Relaxed structures: Ba3SiO

Hydrostatic pressure was applied to Ba3SiO. The atoms and the lattice relaxed at each pressure.

Ba3SiO (Imma), relaxed in BEEF-vdW (VASP):
{"group": "Imma", "cell": {"a": 7.604, "b": 10.844, "c": 7.605}, "sites": [["Ba", "4e", 0, 0.25, 0.0842], ["Ba", "8g", 0.25, 0.044, 0.75], ["O", "4a", 0, 0, 0], ["Si", "4e", 0, 0.25, 0.513]]}

Ba3SiO (Imma), at 1.5 GPa, relaxed in r2SCAN (our DFT code):
{"group": "Imma", "cell": {"a": 7.477, "b": 10.632, "c": 7.505}, "sites": [["Ba", "4e", 0, 0.25, 0.9212], ["Ba", "8g", 0.25, 0.0407, 0.25], ["O", "4a", 0, 0, 0], ["Si", "4e", 0, 0.25, 0.4899]]}

Ba3SiO (Imma), at 1.5 GPa, relaxed in PBEsol (our DFT code):
{"group": "Imma", "cell": {"a": 7.373, "b": 10.468, "c": 7.4}, "sites": [["Ba", "4e", 0, 0.25, 0.9205], ["Ba", "8g", 0.25, 0.0407, 0.25], ["O", "4a", 0, 0, 0], ["Si", "4e", 0, 0.25, 0.489]]}

Ba3SiO (Imma), at 1.5 GPa, relaxed in BEEF-vdW (VASP):
{"group": "Imma", "cell": {"a": 7.508, "b": 10.683, "c": 7.531}, "sites": [["Ba", "4e", 0, 0.25, 0.0834], ["Ba", "8g", 0.25, 0.0432, 0.75], ["O", "4a", 0, 0, 0], ["Si", "4e", 0, 0.25, 0.5117]]}

Ba3SiO (Imma), at 3 GPa, relaxed in r2SCAN (our DFT code):
{"group": "Imma", "cell": {"a": 7.401, "b": 10.51, "c": 7.445}, "sites": [["Ba", "4e", 0, 0.25, 0.9214], ["Ba", "8g", 0.25, 0.0403, 0.25], ["O", "4a", 0, 0, 0], ["Si", "4e", 0, 0.25, 0.4907]]}

Ba3SiO (Imma), at 3 GPa, relaxed in PBEsol (our DFT code):
{"group": "Imma", "cell": {"a": 7.3, "b": 10.349, "c": 7.344}, "sites": [["Ba", "4e", 0, 0.25, 0.0796], ["Ba", "8g", 0.25, 0.0404, 0.75], ["O", "4a", 0, 0, 0], ["Si", "4e", 0, 0.25, 0.5103]]}

Ba3SiO (Imma), at 3 GPa, relaxed in BEEF-vdW (VASP):
{"group": "Imma", "cell": {"a": 7.424, "b": 10.547, "c": 7.47}, "sites": [["Ba", "4e", 0, 0.25, 0.9171], ["Ba", "8g", 0.25, 0.0426, 0.25], ["O", "4a", 0, 0, 0], ["Si", "4e", 0, 0.25, 0.4895]]}

Ba3SiO (Imma), at 4.5 GPa, relaxed in r2SCAN (our DFT code):
{"group": "Imma", "cell": {"a": 7.333, "b": 10.402, "c": 7.393}, "sites": [["Ba", "4e", 0, 0.25, 0.0787], ["Ba", "8g", 0.25, 0.0401, 0.75], ["O", "4a", 0, 0, 0], ["Si", "4e", 0, 0.25, 0.5087]]}

Ba3SiO (Imma), at 4.5 GPa, relaxed in PBEsol (our DFT code):
{"group": "Imma", "cell": {"a": 7.232, "b": 10.241, "c": 7.295}, "sites": [["Ba", "4e", 0, 0.25, 0.0799], ["Ba", "8g", 0.25, 0.0402, 0.75], ["O", "4a", 0, 0, 0], ["Si", "4e", 0, 0.25, 0.5096]]}

Ba3SiO (Imma), at 4.5 GPa, relaxed in BEEF-vdW (VASP):
{"group": "Imma", "cell": {"a": 7.351, "b": 10.43, "c": 7.413}, "sites": [["Ba", "4e", 0, 0.25, 0.0825], ["Ba", "8g", 0.25, 0.0421, 0.75], ["O", "4a", 0, 0, 0], ["Si", "4e", 0, 0.25, 0.5098]]}

Ba3SiO (Imma), at 6 GPa, relaxed in r2SCAN (our DFT code):
{"group": "Imma", "cell": {"a": 7.271, "b": 10.305, "c": 7.346}, "sites": [["Ba", "4e", 0, 0.25, 0.079], ["Ba", "8g", 0.25, 0.04, 0.75], ["O", "4a", 0, 0, 0], ["Si", "4e", 0, 0.25, 0.5082]]}

Ba3SiO (Imma), at 6 GPa, relaxed in PBEsol (our DFT code):
{"group": "Imma", "cell": {"a": 7.171, "b": 10.147, "c": 7.251}, "sites": [["Ba", "4e", 0, 0.25, 0.0804], ["Ba", "8g", 0.25, 0.0401, 0.75], ["O", "4a", 0, 0, 0], ["Si", "4e", 0, 0.25, 0.5092]]}

Ba3SiO (Imma), at 6 GPa, relaxed in BEEF-vdW (VASP):
{"group": "Imma", "cell": {"a": 7.285, "b": 10.327, "c": 7.363}, "sites": [["Ba", "4e", 0, 0.25, 0.0824], ["Ba", "8g", 0.25, 0.0418, 0.75], ["O", "4a", 0, 0, 0], ["Si", "4e", 0, 0.25, 0.5092]]}
